Relaxed surfaces of MoB2 (R-3m)

Miller indices refer to the conventional cell with roughly a = 3.0 Å, c = 20.9 Å. A slab's termination, or an adsorbate's site, needn't be the most stable one. Unless it was free, the lattice is the bulk crystal's, which may come from another functional.

A (10-14) slab (16 B and 8 Mo atoms), relaxed in RPBE:
24
Lattice="3.0338 0 0 0 7.835 0 0 0 22.6941" pbc="T T F"
B 0 7.032 7.401
Mo 1.517 5.296 7.514
B 0 3.601 7.564
B 1.517 7.572 7.9
B 1.517 3.185 8.252
Mo 0 1.404 8.371
B 1.517 4.606 9.646
Mo 0 6.412 9.726
B 1.517 0.371 9.751
B 0 0.773 10.55
Mo 1.517 2.589 10.658
B 0 4.415 10.71
B 0 5.769 11.985
Mo 1.517 7.596 12.036
B 0 1.576 12.144
B 1.517 1.978 12.943
Mo 0 3.772 12.968
B 1.517 5.578 13.048
Mo 0 0.945 14.323
B 1.517 7 14.442
B 1.517 2.613 14.794
B 0 6.583 15.13
Mo 1.517 4.889 15.18
B 0 3.152 15.293

A (10-14) slab with H added as an adsorbate (32 B, 1 H and 16 Mo atoms), relaxed in RPBE with the first 24 atoms held:
49
Lattice="6.0675 0 0 0 7.835 0 0 0 22.6941" pbc="T T F"
B 0 7.032 6.151
B 3.034 7.032 6.151
B 0 3.601 6.314
B 3.034 3.601 6.314
Mo 1.517 5.296 6.264
Mo 4.551 5.296 6.264
B 1.517 7.572 6.65
B 4.551 7.572 6.65
B 1.517 3.185 7.002
B 4.551 3.185 7.002
Mo 0 1.404 7.121
Mo 3.034 1.404 7.121
B 1.517 4.606 8.396
B 4.551 4.606 8.396
B 1.517 0.371 8.501
B 4.551 0.371 8.501
Mo 0 6.412 8.476
Mo 3.034 6.412 8.476
B 0 0.773 9.3
B 3.034 0.773 9.3
Mo 1.517 2.589 9.408
Mo 4.551 2.589 9.408
B 0 4.415 9.46
B 3.034 4.415 9.46
B 0 5.764 10.73
B 3.034 5.764 10.727
Mo 1.514 7.599 10.796
Mo 4.553 7.599 10.796
B 0 1.587 10.876
B 3.034 1.572 10.898
B 1.513 1.966 11.702
B 4.555 1.966 11.702
Mo 0 3.769 11.719
Mo 3.034 3.771 11.718
B 1.515 5.576 11.801
B 4.552 5.576 11.801
Mo 0 0.923 13.115
Mo 3.034 0.932 13.075
B 1.511 6.952 13.108
B 4.556 6.952 13.108
B 1.519 2.624 13.531
B 4.548 2.624 13.531
Mo 1.535 4.894 13.93
Mo 4.532 4.894 13.93
B 3.034 6.599 13.878
B 0 3.191 14.027
B 3.034 3.166 14.04
B 0 6.728 14.033
H 0 7.746 14.857

A (10-14) slab with H added as an adsorbate (32 B, 1 H and 16 Mo atoms), relaxed in RPBE with the first 24 atoms held:
49
Lattice="6.0675 0 0 0 7.835 0 0 0 22.6941" pbc="T T F"
B 0 7.032 6.151
B 3.034 7.032 6.151
B 0 3.601 6.314
B 3.034 3.601 6.314
Mo 1.517 5.296 6.264
Mo 4.551 5.296 6.264
B 1.517 7.572 6.65
B 4.551 7.572 6.65
B 1.517 3.185 7.002
B 4.551 3.185 7.002
Mo 0 1.404 7.121
Mo 3.034 1.404 7.121
B 1.517 4.606 8.396
B 4.551 4.606 8.396
B 1.517 0.371 8.501
B 4.551 0.371 8.501
Mo 0 6.412 8.476
Mo 3.034 6.412 8.476
B 0 0.773 9.3
B 3.034 0.773 9.3
Mo 1.517 2.589 9.408
Mo 4.551 2.589 9.408
B 0 4.415 9.46
B 3.034 4.415 9.46
B 0 5.768 10.735
B 3.034 5.771 10.731
Mo 1.519 7.593 10.786
Mo 4.549 7.593 10.786
B 0 1.573 10.892
B 3.034 1.578 10.889
B 1.517 1.979 11.688
B 4.55 1.979 11.688
Mo 0 3.772 11.734
Mo 3.034 3.781 11.729
B 1.515 5.577 11.797
B 4.553 5.577 11.797
Mo 0 0.93 13.068
Mo 3.034 0.946 13.066
B 1.523 7.007 13.181
B 4.545 7.007 13.181
B 1.527 2.631 13.465
B 4.541 2.631 13.465
Mo 1.553 4.918 13.944
Mo 4.515 4.918 13.944
B 0 6.611 13.874
B 3.034 6.594 13.912
B 0 3.105 14.043
B 3.034 3.145 14.041
H 0 3.928 15.064

A (10-14) slab with OH added as an adsorbate (32 B, 1 H, 16 Mo and 1 O atoms), relaxed in RPBE with the first 24 atoms held:
50
Lattice="6.0675 0 0 0 7.835 0 0 0 22.6941" pbc="T T F"
B 0 7.032 6.151
B 3.034 7.032 6.151
B 0 3.601 6.314
B 3.034 3.601 6.314
Mo 1.517 5.296 6.264
Mo 4.551 5.296 6.264
B 1.517 7.572 6.65
B 4.551 7.572 6.65
B 1.517 3.185 7.002
B 4.551 3.185 7.002
Mo 0 1.404 7.121
Mo 3.034 1.404 7.121
B 1.517 4.606 8.396
B 4.551 4.606 8.396
B 1.517 0.371 8.501
B 4.551 0.371 8.501
Mo 0 6.412 8.476
Mo 3.034 6.412 8.476
B 0 0.773 9.3
B 3.034 0.773 9.3
Mo 1.517 2.589 9.408
Mo 4.551 2.589 9.408
B 0 4.415 9.46
B 3.034 4.415 9.46
B 3.035 5.764 10.727
B 6.066 5.764 10.729
Mo 1.514 7.599 10.796
Mo 4.555 7.6 10.799
B 0 1.585 10.874
B 3.033 1.573 10.897
B 1.51 1.961 11.702
B 4.557 1.962 11.702
Mo 3.033 3.771 11.723
Mo 6.067 3.768 11.714
B 1.513 5.579 11.801
B 4.555 5.581 11.808
Mo 0.001 0.945 13.125
Mo 3.033 0.931 13.074
B 1.501 6.944 13.096
B 4.567 6.948 13.116
B 1.521 2.625 13.524
B 4.544 2.627 13.52
Mo 1.54 4.89 13.922
Mo 4.524 4.888 13.927
B 3.03 6.606 13.879
B 3.033 3.158 14.043
B 6.066 3.205 14.014
B 0.002 6.713 14.102
O 6.044 7.754 15.178
H 0.864 0.014 15.574

A (10-14) slab with OH added as an adsorbate (32 B, 1 H, 16 Mo and 1 O atoms), relaxed in RPBE with the first 24 atoms held:
50
Lattice="6.0675 0 0 0 7.835 0 0 0 22.6941" pbc="T T F"
B 0 7.032 6.151
B 3.034 7.032 6.151
B 0 3.601 6.314
B 3.034 3.601 6.314
Mo 1.517 5.296 6.264
Mo 4.551 5.296 6.264
B 1.517 7.572 6.65
B 4.551 7.572 6.65
B 1.517 3.185 7.002
B 4.551 3.185 7.002
Mo 0 1.404 7.121
Mo 3.034 1.404 7.121
B 1.517 4.606 8.396
B 4.551 4.606 8.396
B 1.517 0.371 8.501
B 4.551 0.371 8.501
Mo 0 6.412 8.476
Mo 3.034 6.412 8.476
B 0 0.773 9.3
B 3.034 0.773 9.3
Mo 1.517 2.589 9.408
Mo 4.551 2.589 9.408
B 0 4.415 9.46
B 3.034 4.415 9.46
B 0 5.767 10.733
B 3.034 5.768 10.734
Mo 1.514 7.595 10.79
Mo 4.554 7.595 10.79
B 0 1.573 10.895
B 3.034 1.566 10.894
B 1.519 1.975 11.692
B 4.549 1.975 11.692
Mo 0 3.778 11.715
Mo 3.034 3.768 11.715
B 1.512 5.583 11.812
B 4.556 5.583 11.812
Mo 3.034 0.936 13.075
Mo 0 0.972 13.069
B 1.48 6.976 13.18
B 4.588 6.976 13.18
B 1.52 2.6 13.558
B 4.548 2.6 13.558
B 3.034 6.58 13.82
Mo 1.533 4.869 13.905
Mo 4.534 4.869 13.905
B 3.034 3.145 14.049
B 0 3.152 14.03
B 0 6.663 14.178
O 0 6.709 15.629
H 0 7.595 16.032
